Relaxed structures: I41/amd YSi2(001) on Pm-3m CuAu3(100)

5 cells of YSi2(001) on 5 of CuAu3(100), with [210] along [012]; the film is strained by +1.2% and +1.2% in the plane and −1.6% along its normal. The learned potential PET-MAD placed the film on the substrate, for up to three pairs of terminations. DFT then relaxed up to 6 Å on each side of the interface, with the rest of the substrate held and the rest of the film rigid, and the same atoms of each slab alone.

The interface (45 Au, 15 Cu, 40 Si and 20 Y atoms), relaxed in r2SCAN+rVV10:
120
Lattice="3.9988 7.9975 0 -7.9975 3.9988 0 0 0 38.4" pbc="T T F"
Au 0.001 1.996 6.997
Au -5.997 3.995 6.996
Au -1.999 3.995 6.996
Au -3.998 5.995 6.997
Au 0.001 5.995 6.997
Au -5.997 7.994 6.996
Au -1.999 7.994 6.996
Au 2 7.994 6.996
Au -3.998 9.994 6.997
Au 0.001 9.994 6.997
Cu 0 0.001 8.936
Cu -3.999 4 8.936
Cu 0 4 8.936
Cu -3.999 7.999 8.936
Cu 0 7.999 8.936
Au -2 1.998 8.977
Au -5.998 5.996 8.977
Au -2 5.996 8.977
Au 1.999 5.996 8.977
Au -2 9.995 8.977
Au -3.998 1.999 10.966
Au 0.001 1.999 10.966
Au -5.998 3.998 10.966
Au -1.999 3.998 10.966
Au 2 3.998 10.966
Au -3.998 5.998 10.966
Au 0.001 5.998 10.966
Au -1.999 7.996 10.966
Au 2 7.997 10.966
Au -3.998 9.997 10.966
Au -6.004 5.996 12.903
Au -2.038 2.047 13.007
Cu -3.966 3.982 12.998
Cu -0.035 4.015 13.002
Au -1.957 5.955 13.006
Au 2.044 6.043 13.011
Cu -3.987 8.043 12.999
Cu -0.001 7.998 12.981
Au -2.044 9.95 13.016
Cu -4.01 11.953 13.004
Au 0.018 1.943 14.872
Au -5.933 4.002 14.888
Au 1.936 3.996 14.883
Au -4.025 6.058 14.857
Au 0.032 6.027 15.05
Au 1.967 8.039 15.045
Au -0.028 9.969 15.048
Au -1.969 7.954 15.057
Au -2.007 4.009 15.225
Au -4 9.999 15.229
Au -6.01 6.015 17.035
Cu -0.012 8.017 17.035
Au -0.993 2.369 17.347
Au -3.038 5.692 17.345
Cu -3.638 2.905 17.41
Au 2.399 4.967 17.4
Cu -0.406 5.155 17.422
Cu 2.807 7.611 17.423
Cu -2.852 8.445 17.411
Au -2.452 11.084 17.412
Si 0.399 0.847 18.614
Si 1.05 6.575 18.581
Si -4.441 7.213 18.607
Si -1.087 9.472 18.569
Si -2.023 4.026 18.736
Y -2.427 1.22 19.903
Y 0.79 3.641 19.883
Y -4.833 4.415 19.88
Y -1.617 6.837 19.902
Y -4.022 10.026 19.909
Si 0.376 0.842 20.913
Si 1.19 6.429 20.911
Si -4.418 7.215 20.907
Si -1.236 9.625 20.903
Si -2.023 4.028 21.011
Si -3.649 2.808 22.131
Si -0.397 5.247 22.132
Si -6.019 6.029 22.123
Si 2.779 7.634 22.127
Si -2.823 8.422 22.125
Y -0.825 2.428 23.311
Y -6.43 3.231 23.299
Y 2.385 4.827 23.3
Y -3.22 5.629 23.31
Y -0.024 8.027 23.298
Si -3.625 2.827 24.442
Si -0.426 5.226 24.442
Si -6.024 6.026 24.442
Si 2.773 7.626 24.442
Si -2.825 8.425 24.442
Si -2.417 1.235 25.654
Si 0.782 3.634 25.654
Si -4.817 4.434 25.654
Si -1.618 6.833 25.654
Si -4.017 10.032 25.654
Y 0.38 0.834 26.768
Y -2.019 4.033 26.768
Y 1.18 6.432 26.768
Y -4.418 7.232 26.768
Y -1.219 9.631 26.768
Si -2.416 1.233 27.953
Si 0.783 3.632 27.953
Si -4.816 4.432 27.953
Si -1.617 6.831 27.953
Si -4.016 10.03 27.953
Si -0.822 2.438 29.175
Si -6.42 3.238 29.175
Si 2.377 4.837 29.175
Si -3.221 5.637 29.175
Si -0.022 8.036 29.175
Y -3.616 2.832 30.378
Y -0.417 5.231 30.378
Y -6.015 6.031 30.378
Y 2.782 7.631 30.378
Y -2.816 8.43 30.378
Si -0.819 2.428 31.456
Si -6.417 3.228 31.456
Si 2.38 4.827 31.456
Si -3.218 5.627 31.456
Si -0.019 8.027 31.456

The strained slab of I41/amd YSi2(001) alone (40 Si and 20 Y atoms), relaxed in r2SCAN+rVV10:
60
Lattice="3.9988 7.9975 0 -7.9975 3.9988 0 0 0 25.92" pbc="T T F"
Si 0.377 0.834 6.611
Si -2.022 4.033 6.611
Si 1.177 6.433 6.611
Si -4.422 7.232 6.611
Si -1.222 9.632 6.611
Y -2.423 1.235 7.714
Y 0.777 3.634 7.714
Y -4.822 4.434 7.714
Y -1.623 6.833 7.714
Y -4.022 10.032 7.714
Si 0.376 0.836 8.872
Si -2.023 4.035 8.872
Si 1.176 6.434 8.872
Si -4.423 7.234 8.872
Si -1.224 9.633 8.872
Si -3.621 2.833 10.073
Si -0.422 5.232 10.073
Si -6.02 6.032 10.073
Si 2.777 7.631 10.073
Si -2.821 8.431 10.073
Y -0.823 2.433 11.249
Y -6.421 3.233 11.249
Y 2.376 4.832 11.249
Y -3.222 5.632 11.249
Y -0.023 8.031 11.249
Si -3.626 2.83 12.35
Si -0.427 5.229 12.35
Si -6.025 6.029 12.35
Si 2.772 7.629 12.35
Si -2.826 8.428 12.35
Si -2.418 1.238 13.562
Si 0.781 3.637 13.562
Si -4.817 4.437 13.562
Si -1.618 6.836 13.562
Si -4.017 10.035 13.562
Y 0.38 0.837 14.677
Y -2.019 4.036 14.677
Y 1.18 6.435 14.677
Y -4.419 7.235 14.677
Y -1.22 9.634 14.677
Si -2.417 1.236 15.861
Si 0.782 3.635 15.861
Si -4.816 4.435 15.861
Si -1.617 6.834 15.861
Si -4.016 10.033 15.861
Si -0.822 2.441 17.084
Si -6.421 3.241 17.084
Si 2.377 4.84 17.084
Si -3.222 5.64 17.084
Si -0.022 8.039 17.084
Y -3.617 2.835 18.286
Y -0.418 5.234 18.286
Y -6.016 6.034 18.286
Y 2.782 7.634 18.286
Y -2.817 8.433 18.286
Si -0.82 2.431 19.364
Si -6.418 3.231 19.364
Si 2.38 4.83 19.364
Si -3.219 5.63 19.364
Si -0.02 8.03 19.364

The interface (45 Au, 15 Cu, 40 Si and 20 Y atoms), relaxed in r2SCAN+rVV10:
120
Lattice="3.9988 7.9975 0 -7.9975 3.9988 0 0 0 38.4" pbc="T T F"
Au -1.997 1.996 6.828
Au -5.996 5.995 6.828
Au -1.997 5.995 6.828
Au 2.002 5.995 6.828
Au -1.997 9.993 6.828
Cu 0.001 0.002 7.057
Cu -3.998 4 7.057
Cu 0.001 4 7.057
Cu -3.998 7.999 7.057
Cu 0.001 7.999 7.057
Au -4 2 8.885
Au -0.002 2 8.885
Au -5.999 4 8.887
Au -2 4 8.887
Au 1.999 4 8.887
Au -4 5.999 8.885
Au -0.002 5.999 8.885
Au -2 7.998 8.887
Au 1.999 7.998 8.887
Au -4 9.997 8.885
Cu -0.005 0.002 10.886
Au -1.999 2 10.905
Cu -4.003 4.001 10.886
Cu -0.005 4.001 10.886
Au -5.998 5.999 10.905
Au -1.999 5.999 10.905
Au 2 5.999 10.905
Cu -4.003 7.999 10.886
Cu -0.005 7.999 10.886
Au -1.999 9.997 10.905
Au -5.989 4.001 12.81
Au 0.016 6.062 12.775
Au -0.031 1.959 12.909
Au -1.989 3.996 12.882
Au 1.943 3.993 12.902
Au -0.037 9.951 12.933
Au -3.977 6.032 12.989
Au 2.006 7.984 12.957
Au -4.019 9.989 13.046
Au -2.05 8.029 13.127
Cu -3.884 3.939 14.755
Cu 0.082 3.731 14.941
Cu -4.384 8.004 14.887
Cu 3.807 8.002 14.947
Au -2.077 2.037 14.995
Au -6.108 5.808 14.956
Au -1.463 5.795 14.981
Cu 0.096 8.083 14.955
Au 1.604 5.877 15.108
Au -2.017 10.547 15.14
Au -2.18 8.107 16.338
Au -3.777 5.873 16.421
Au -4.251 9.805 16.842
Au 0.009 2 16.984
Au 2.015 7.998 17.03
Au -1.839 4.105 17.129
Au -0.111 9.961 17.205
Au -5.858 4.195 17.488
Au -5.688 7.506 17.513
Au -0.272 6.47 17.57
Si -2.026 2.178 18.535
Si -3.872 11.391 18.609
Si -1.483 8.352 18.7
Si 0.998 4.928 18.844
Si -4.378 5.728 18.797
Y 0.711 2.128 20.015
Y -1.747 5.341 20.043
Y -4.145 8.555 20.003
Y -4.925 2.956 20.07
Y 1.401 7.683 20.07
Si -2.139 2.509 20.88
Si -3.735 11.334 20.939
Si -1.332 8.161 21.035
Si 1.049 4.906 21.12
Si -4.559 5.743 21.1
Si -0.616 3.677 22.248
Si 2.707 6.155 22.249
Si 0.298 9.355 22.248
Si -6.187 4.523 22.253
Si -2.933 6.957 22.26
Y -0.946 0.937 23.405
Y -3.359 4.137 23.443
Y -0.137 6.534 23.427
Y -5.758 7.335 23.439
Y -2.515 9.739 23.426
Si -0.545 3.736 24.561
Si -6.144 4.535 24.561
Si 2.654 6.135 24.561
Si -2.945 6.935 24.561
Si 0.254 9.334 24.561
Si 0.662 2.143 25.773
Si -4.936 2.943 25.773
Si -1.737 5.342 25.773
Si 1.462 7.741 25.773
Si -4.136 8.541 25.773
Y -2.138 2.542 26.887
Y 1.061 4.941 26.887
Y -4.537 5.741 26.887
Y -1.338 8.14 26.887
Y -3.738 11.339 26.887
Si 0.663 2.141 28.072
Si -4.935 2.941 28.072
Si -1.736 5.34 28.072
Si 1.463 7.739 28.072
Si -4.135 8.539 28.072
Si -0.941 0.947 29.294
Si -3.34 4.146 29.294
Si -0.141 6.545 29.294
Si -5.739 7.345 29.294
Si -2.541 9.744 29.294
Y -0.536 3.74 30.497
Y -6.135 4.54 30.497
Y 2.663 6.14 30.497
Y -2.936 6.939 30.497
Y 0.263 9.339 30.497
Si -0.938 0.937 31.575
Si -3.338 4.136 31.575
Si -0.138 6.536 31.575
Si -5.737 7.335 31.575
Si -2.538 9.735 31.575
